Relaxed crystal structures

MgGa2SnN4 (Pc), relaxed in HSE06:
{"group": "Pn", "cell": {"a": 5.315, "b": 5.71, "c": 6.599, "beta": 89.93}, "sites": [["Mg", "2a", 0, 0.8383, 0.625], ["Sn", "2a", 0.504, 0.6624, 0.3767], ["Ga", "2a", 0.0043, 0.8293, 0.1259], ["Ga", "2a", 0.5052, 0.6707, 0.8749], ["N", "2a", 0.3717, 0.8192, 0.1177], ["N", "2a", 0.8724, 0.6747, 0.8862], ["N", "2a", 0.3955, 0.8437, 0.6337], ["N", "2a", 0.8929, 0.6567, 0.365]]}

CaGaGeN3 (Cc), relaxed in HSE06:
{"group": "Cc", "cell": {"a": 10.162, "b": 5.862, "c": 5.202, "beta": 89.96}, "sites": [["Ca", "4a", 0, 0.3184, 0], ["Ga", "4a", 0.172, 0.8404, 0.0338], ["Ge", "4a", 0.8286, 0.839, 0.0288], ["N", "4a", 0.2035, 0.8573, 0.4002], ["N", "4a", 0.7989, 0.8732, 0.3833], ["N", "4a", 0.9955, 0.2738, 0.4756]]}

CaGaSnN3 (Cc), relaxed in HSE06:
{"group": "Cc", "cell": {"a": 10.58, "b": 6.086, "c": 5.4, "beta": 89.84}, "sites": [["Ca", "4a", 0, 0.3216, 0], ["Ga", "4a", 0.1638, 0.842, 0.0261], ["Sn", "4a", 0.8248, 0.829, 0.0216], ["N", "4a", 0.186, 0.8679, 0.383], ["N", "4a", 0.8006, 0.8501, 0.4026], ["N", "4a", 0.0012, 0.2918, 0.4542]]}

CaAlSnN3 (Cc), relaxed in HSE06:
{"group": "Cc", "cell": {"a": 10.501, "b": 6.011, "c": 5.333, "beta": 89.79}, "sites": [["Ca", "4a", 0, 0.3195, 0], ["Al", "4a", 0.1639, 0.8434, 0.0295], ["Sn", "4a", 0.8229, 0.8265, 0.0242], ["N", "4a", 0.1866, 0.8764, 0.3782], ["N", "4a", 0.7955, 0.8479, 0.4094], ["N", "4a", 0.0036, 0.285, 0.4652]]}

CaAlSnN3 (Pmc21), relaxed in HSE06:
{"group": "Pmc2_1", "cell": {"a": 10.527, "b": 6, "c": 5.34}, "sites": [["Ca", "2a", 0, 0.3195, -0.0108], ["Ca", "2b", 0.5, 0.8185, 0], ["Al", "4c", 0.1598, 0.841, 0.0219], ["Sn", "4c", 0.3186, 0.3271, 0.0223], ["N", "4c", 0.1887, 0.8783, 0.3701], ["N", "4c", 0.298, 0.3469, 0.4065], ["N", "2a", 0, 0.2786, 0.4628], ["N", "2b", 0.5, 0.7906, 0.4588]]}

SrAlSnN3 (Pmc21), relaxed in HSE06:
{"group": "Pmc2_1", "cell": {"a": 10.683, "b": 6.088, "c": 5.478}, "sites": [["Sr", "2a", 0, 0.3085, -0.01], ["Sr", "2b", 0.5, 0.8122, 0.0019], ["Al", "4c", 0.1637, 0.8439, 0.0223], ["Sn", "4c", 0.3165, 0.329, 0.024], ["N", "4c", 0.2024, 0.8888, 0.3584], ["N", "4c", 0.2863, 0.3579, 0.3944], ["N", "2a", 0, 0.2526, 0.4845], ["N", "2b", 0.5, 0.7703, 0.4809]]}

CaAlSnN3 (Pmn21), relaxed in HSE06:
{"group": "Pmn2_1", "cell": {"a": 10.48, "b": 6.036, "c": 5.331}, "sites": [["Ca", "2a", 0, 0.0832, -0.0011], ["Ca", "2a", 0, 0.4331, 0.5], ["Al", "4b", 0.1668, 0.5811, 0.0301], ["Sn", "4b", 0.1734, 0.8996, 0.5252], ["N", "4b", 0.2031, 0.5937, 0.3795], ["N", "4b", 0.1897, 0.8792, 0.9103], ["N", "2a", 0, 0.4796, 0.9741], ["N", "2a", 0, 0.0433, 0.4586]]}

CaAlSnN3 (Cm), relaxed in HSE06:
{"group": "Cm", "cell": {"a": 6.039, "b": 10.473, "c": 5.347, "beta": 89.88}, "sites": [["Ca", "2a", 0.325, 0, 0], ["Ca", "2a", 0.6773, 0, 0.4988], ["Al", "4b", 0.827, 0.1667, 0.0191], ["Sn", "4b", 0.1495, 0.1736, 0.5314], ["N", "4b", 0.8449, 0.1906, 0.3721], ["N", "4b", 0.1241, 0.2032, 0.9085], ["N", "2a", 0.7282, 0, 0.9557], ["N", "2a", 0.2914, 0, 0.4627]]}

CaMgAl2Sn2N6 (Cm), relaxed in HSE06:
{"group": "Cm", "cell": {"a": 5.907, "b": 10.18, "c": 5.3, "beta": 89.76}, "sites": [["Ca", "2a", 0.325, 0, 0], ["Mg", "2a", 0.6595, 0, 0.528], ["Al", "4b", 0.811, 0.1628, 0.0176], ["Sn", "4b", 0.1328, 0.1728, 0.5316], ["N", "4b", 0.8124, 0.1719, 0.38], ["N", "4b", 0.1117, 0.2012, 0.9137], ["N", "2a", 0.7156, 0, 0.9128], ["N", "2a", 0.3052, 0, 0.4649]]}

MgAlSnN3 (Cc), relaxed in HSE06:
{"group": "Cc", "cell": {"a": 9.968, "b": 5.737, "c": 5.269, "beta": 89.86}, "sites": [["Mg", "4a", 0, 0.3334, 0], ["Al", "4a", 0.1579, 0.839, 0.0045], ["Sn", "4a", 0.8269, 0.8226, 0.0007], ["N", "4a", 0.1656, 0.8583, 0.3639], ["N", "4a", 0.8144, 0.8284, 0.3958], ["N", "4a", 0.0046, 0.3176, 0.3971]]}

CaAlSnN3 (R3m), relaxed in HSE06:
{"group": "R3m", "cell": {"a": 3.229, "c": 24.362}, "sites": [["Ca", "3a", 0, 0, 0.399], ["Sn", "3a", 0, 0, 0.1779], ["Al", "3a", 0, 0, 0.6303], ["N", "3a", 0, 0, -0.0068], ["N", "3a", 0, 0, 0.7925], ["N", "3a", 0, 0, 0.5549]]}
